Relaxed structures: P-6m2 TaN(10-11) on P63/m Si3N4(10-10)

2 cells of TaN(10-11) on 1 of Si3N4(10-10), with [1-210] along [0001]; the film is strained by −0.9% and −1.1% in the plane and +0.6% along its normal. The learned potential PET-MAD placed the film on the substrate, for up to three pairs of terminations. DFT then relaxed up to 6 Å on each side of the interface, with the rest of the substrate held and the rest of the film rigid, and the same atoms of each slab alone.

The interface (38 N, 18 Si and 14 Ta atoms), relaxed in r2SCAN+rVV10:
70
Lattice="2.9027 0 0 0 7.5971 0 0 0 44.8" pbc="T T F"
N 2.179 3.792 6.73
N 2.175 6.566 6.848
Si 0.724 7.366 6.909
N 0.725 1.39 7.031
Si 2.177 2.332 7.436
Si 2.178 5.009 7.803
N 0.726 5.274 8.759
N 2.177 2.349 9.193
Si 0.726 2.409 10.135
Si 0.724 5.399 10.495
N 2.175 6.233 10.938
N 0.725 1.015 11.154
N 0.725 3.803 11.159
Si 2.177 0.215 11.646
Si 0.726 3.583 12.882
N 2.177 0 13.361
N 2.177 2.776 13.381
N 0.726 5.169 13.582
Si 2.177 6.005 14.031
Si 2.177 1.377 14.404
N 0.726 1.406 15.353
N 2.177 6.191 15.755
Si 0.726 6.22 16.703
Si 0.726 1.592 17.076
N 2.177 2.428 17.525
N 0.726 0 17.747
N 0.726 4.821 17.726
Si 2.177 4.014 18.225
Si 0.726 7.382 19.461
N 2.177 3.769 19.922
N 2.177 6.564 19.944
N 0.726 1.347 20.24
Si 2.177 2.211 20.667
Si 2.177 5.15 20.941
N 0.726 5.149 21.87
N 2.177 2.53 22.388
Si 0.726 2.505 23.357
Si 0.726 5.26 23.581
N 2.177 6.076 23.955
N 0.725 0.946 24.105
N 0.725 3.804 24.523
Si 2.177 0.066 24.551
Ta 2.177 4.288 26.311
Ta 0.725 0.582 26.569
N 2.177 2.216 26.816
N 0.725 5.923 26.763
Ta 0.725 2.696 28.348
Ta 2.177 6.432 28.323
N 2.177 4.29 28.625
N 0.725 0.488 28.687
Ta 2.177 1.004 30.269
Ta 0.725 4.806 30.259
N 0.725 2.63 30.568
N 2.177 6.425 30.568
Ta 2.176 3.146 32.172
Ta 0.725 6.944 32.172
N 2.178 0.969 32.493
N 0.727 4.767 32.493
Ta 0.725 1.481 34.081
Ta 2.177 5.28 34.081
N 2.178 3.095 34.37
N 0.726 6.893 34.37
Ta 0.726 3.609 35.995
Ta 2.177 7.407 35.995
N 0.727 1.439 36.296
N 2.179 5.238 36.296
Ta 2.18 1.999 37.887
Ta 0.729 5.797 37.887
N 0.727 3.502 38.134
N 2.178 7.301 38.134

The slab of P63/m Si3N4(10-10) alone (24 N and 18 Si atoms), relaxed in r2SCAN+rVV10:
42
Lattice="2.9027 0 0 0 7.5971 0 0 0 30.72" pbc="T T F"
N 2.179 3.792 6.511
N 2.175 6.566 6.629
Si 0.724 7.366 6.69
N 0.725 1.39 6.812
Si 2.177 2.332 7.217
Si 2.178 5.009 7.584
N 0.726 5.274 8.54
N 2.177 2.349 8.973
Si 0.726 2.409 9.916
Si 0.724 5.399 10.276
N 2.175 6.233 10.718
N 0.725 1.015 10.934
N 0.725 3.803 10.94
Si 2.177 0.215 11.427
Si 0.726 3.583 12.663
N 2.177 0 13.141
N 2.177 2.776 13.162
N 0.726 5.169 13.363
Si 2.177 6.005 13.812
Si 2.177 1.377 14.185
N 0.726 1.406 15.134
N 2.177 6.191 15.535
Si 0.726 6.22 16.484
Si 0.726 1.592 16.857
N 2.177 2.428 17.306
N 0.726 0 17.528
N 0.726 4.821 17.507
Si 2.177 4.014 18.006
Si 0.726 7.382 19.242
N 2.177 3.758 19.729
N 2.177 6.57 19.676
N 0.726 1.335 20.048
Si 2.177 2.193 20.478
Si 2.177 5.187 20.699
N 0.726 5.252 21.599
N 2.177 2.338 22.267
Si 0.726 2.87 23.242
Si 0.726 5.624 23.314
N 2.177 6.627 23.517
Si 2.177 0.676 23.737
N 0.726 4.213 24.125
N 0.726 1.362 24.22

The strained slab of P-6m2 TaN(10-11) alone (14 N and 14 Ta atoms), relaxed in r2SCAN+rVV10:
28
Lattice="2.9027 0 0 0 7.5971 0 0 0 25.6" pbc="T T F"
Ta 0.72 0.473 6.918
Ta 2.172 4.272 6.918
N 2.172 2.158 7.287
N 0.72 5.956 7.287
Ta 0.72 2.628 8.823
Ta 2.172 6.426 8.823
N 0.72 0.459 9.117
N 2.172 4.257 9.117
Ta 2.172 0.956 10.742
Ta 0.721 4.755 10.742
N 0.72 2.584 11.052
N 2.172 6.382 11.052
Ta 2.171 3.095 12.655
Ta 0.72 6.893 12.655
N 2.173 0.918 12.976
N 0.722 4.716 12.976
Ta 0.72 1.43 14.564
Ta 2.172 5.229 14.564
N 2.173 3.044 14.853
N 0.722 6.842 14.853
Ta 0.721 3.558 16.479
Ta 2.172 7.356 16.479
N 0.722 1.388 16.779
N 2.174 5.187 16.779
Ta 2.175 1.948 18.37
Ta 0.724 5.746 18.37
N 0.722 3.451 18.617
N 2.173 7.25 18.617
